Relaxed structures from a DFT study of these cases:
- Zn in place of one Rh atom 0.5 Å below the Si-terminated MnP-type RhSi(011) surface; axes b < a < c
- Zn in place of one Rh atom 0.8 Å below the Si-terminated MnP-type RhSi(011) surface; axes b < a < c
- Zn in place of one Rh atom 3.3 Å below the Si-terminated MnP-type RhSi(011) surface; axes b < a < c

They can include metastable forms, forms that only their symmetry keeps from distorting, and reference structures, such as a clean host or a free molecule. Many lattices were held, and may come from another functional. Learned potentials proposed many of the starting structures, and made any amorphous part.

A slab (31 Rh, 32 Si and 1 Zn atoms), relaxed in rev-vdW-DF2 with the first 20 atoms held:
64
Lattice="9.0261 0 0 -2.1576 8.7645 0 0 0 23.6" pbc="T T F"
Si 0.008 1.305 5.5
Si 6.682 4.062 5.5
Si 3.442 5.688 5.5
Si 1.09 8.444 5.5
Rh -0.078 3.615 6.226
Rh 4.418 3.594 6.226
Rh -1.174 7.976 6.226
Rh 3.356 7.998 6.226
Rh 2.271 1.739 6.491
Rh 6.801 1.761 6.491
Rh 1.209 6.143 6.491
Rh 5.705 6.121 6.491
Si 4.537 1.292 7.217
Si 2.185 4.05 7.217
Si -1.054 5.675 7.217
Si 5.619 8.432 7.217
Si 1.077 0.468 8.293
Si 7.751 3.225 8.293
Si 4.511 4.85 8.293
Si 2.159 7.607 8.293
Rh 5.5 2.736 9.059
Rh 1.014 2.766 9.054
Rh -0.09 7.119 9.052
Rh 4.454 7.147 9.054
Rh 3.353 0.876 9.288
Rh 7.895 0.921 9.29
Rh 2.302 5.298 9.284
Rh 6.787 5.261 9.277
Si 5.631 0.437 10
Si 3.265 3.19 10.002
Si 0.04 4.825 10.013
Si 6.71 7.573 10.004
Si -0.163 2.363 11.116
Si 5.626 3.987 11.108
Si 3.262 6.73 11.099
Si 0.026 8.359 11.113
Rh 0.998 6.264 11.847
Rh 5.535 6.287 11.833
Rh 2.09 1.908 11.86
Rh 6.587 1.892 11.857
Rh 4.451 0.014 12.053
Rh 8.976 0.057 12.051
Rh 3.385 4.429 12.069
Rh 7.884 4.418 12.062
Si 4.349 2.304 12.735
Si -1.232 6.727 12.82
Si 4.566 8.359 12.81
Si 1.132 3.979 12.853
Si 6.918 3.061 13.949
Si 4.393 5.832 13.904
Si 1.018 1.353 13.981
Si 1.259 7.481 13.99
Rh 7.778 0.889 14.649
Rh 3.433 1.136 14.626
Rh 6.704 5.341 14.628
Rh 2.225 5.224 14.708
Rh 3.459 7.863 14.846
Rh 0.031 3.487 14.89
Rh -1.016 7.874 14.877
Zn 4.582 3.692 15.064
Si 5.627 1.36 15.436
Si -0.032 5.794 15.352
Si 5.737 7.383 15.393
Si 2.226 2.986 15.474

A slab (31 Rh, 32 Si and 1 Zn atoms), relaxed in rev-vdW-DF2 with the first 20 atoms held:
64
Lattice="9.0261 0 0 -2.1576 8.7645 0 0 0 23.6" pbc="T T F"
Si 0.008 1.305 5.5
Si 6.682 4.062 5.5
Si 3.442 5.688 5.5
Si 1.09 8.444 5.5
Rh -0.078 3.615 6.226
Rh 4.418 3.594 6.226
Rh -1.174 7.976 6.226
Rh 3.356 7.998 6.226
Rh 2.271 1.739 6.491
Rh 6.801 1.761 6.491
Rh 1.209 6.143 6.491
Rh 5.705 6.121 6.491
Si 4.537 1.292 7.217
Si 2.185 4.05 7.217
Si -1.054 5.675 7.217
Si 5.619 8.432 7.217
Si 1.077 0.468 8.293
Si 7.751 3.225 8.293
Si 4.511 4.85 8.293
Si 2.159 7.607 8.293
Rh -0.089 7.117 9.045
Rh 4.446 7.153 9.047
Rh 5.502 2.734 9.066
Rh 1.013 2.766 9.056
Rh 3.352 0.876 9.281
Rh 7.894 0.921 9.282
Rh 2.303 5.294 9.291
Rh 6.786 5.26 9.267
Si 5.634 0.446 10.011
Si 3.269 3.188 10.014
Si 0.031 4.827 9.997
Si 6.714 7.579 9.999
Si -0.178 2.348 11.108
Si 5.616 3.981 11.114
Si 3.246 6.738 11.106
Si 0.02 8.357 11.106
Rh 2.104 1.905 11.828
Rh 0.988 6.273 11.849
Rh 5.523 6.303 11.763
Rh 6.593 1.902 11.875
Rh 4.452 0.028 12.049
Rh 8.985 0.049 12.064
Rh 7.864 4.433 12.051
Rh 3.359 4.461 12.09
Si 4.353 2.346 12.815
Si 1.094 3.944 12.755
Si -1.256 6.706 12.838
Si 4.565 8.346 12.796
Si 4.549 5.773 13.91
Si 1.212 7.488 13.945
Si 0.982 1.437 13.965
Si 6.906 3.124 14.008
Rh 7.754 0.92 14.604
Rh 3.332 1.005 14.602
Rh 6.789 5.381 14.712
Rh 4.494 3.559 14.84
Zn 2.301 5.348 14.778
Rh 3.45 7.828 14.826
Rh -1.033 7.925 14.849
Rh 0.178 3.637 14.901
Si 5.547 1.431 15.303
Si 5.724 7.427 15.38
Si 2.315 2.897 15.523
Si -0.123 5.884 15.554

A slab (31 Rh, 32 Si and 1 Zn atoms), relaxed in rev-vdW-DF2 with the first 20 atoms held:
64
Lattice="9.0261 0 0 -2.1576 8.7645 0 0 0 23.6" pbc="T T F"
Si 0.008 1.305 5.5
Si 6.682 4.062 5.5
Si 3.442 5.688 5.5
Si 1.09 8.444 5.5
Rh -0.078 3.615 6.226
Rh 4.418 3.594 6.226
Rh -1.174 7.976 6.226
Rh 3.356 7.998 6.226
Rh 2.271 1.739 6.491
Rh 6.801 1.761 6.491
Rh 1.209 6.143 6.491
Rh 5.705 6.121 6.491
Si 4.537 1.292 7.217
Si 2.185 4.05 7.217
Si -1.054 5.675 7.217
Si 5.619 8.432 7.217
Si 1.077 0.468 8.293
Si 7.751 3.225 8.293
Si 4.511 4.85 8.293
Si 2.159 7.607 8.293
Rh -0.085 7.109 9.04
Rh 5.503 2.742 9.064
Rh 1.02 2.764 9.059
Rh 4.444 7.158 9.056
Rh 3.356 0.876 9.288
Rh 7.911 0.916 9.292
Rh 2.301 5.299 9.285
Rh 6.787 5.257 9.297
Si 5.659 0.467 9.969
Si 3.267 3.181 10.03
Si 0.048 4.82 10.04
Si 6.704 7.56 10.02
Si -0.126 2.329 11.139
Si 5.663 3.945 11.133
Si 3.35 6.65 11.098
Si -0.019 8.323 11.07
Rh 2.188 1.845 11.897
Rh 6.569 1.784 11.891
Rh 1.089 6.332 11.893
Rh 5.579 6.254 11.923
Rh 9.012 0.039 12.066
Rh 3.393 4.431 12.067
Rh 7.934 4.383 12.094
Zn 4.364 0.06 12.158
Si 4.411 2.444 12.912
Si 1.162 3.935 12.868
Si -1.16 6.709 12.874
Si 4.684 8.295 12.904
Si 1.065 1.298 14.029
Si 6.921 3.02 14.047
Si 4.486 5.666 14.059
Si 1.289 7.358 14.127
Rh 3.429 0.938 14.581
Rh 7.833 0.824 14.68
Rh 2.237 5.205 14.69
Rh 6.837 5.33 14.657
Rh 0.115 3.398 14.912
Rh -0.947 7.824 14.938
Rh 3.529 7.789 14.896
Rh 4.662 3.443 15
Si 5.637 1.335 15.41
Si 2.385 2.934 15.407
Si 5.812 7.328 15.418
Si 0.017 5.699 15.455
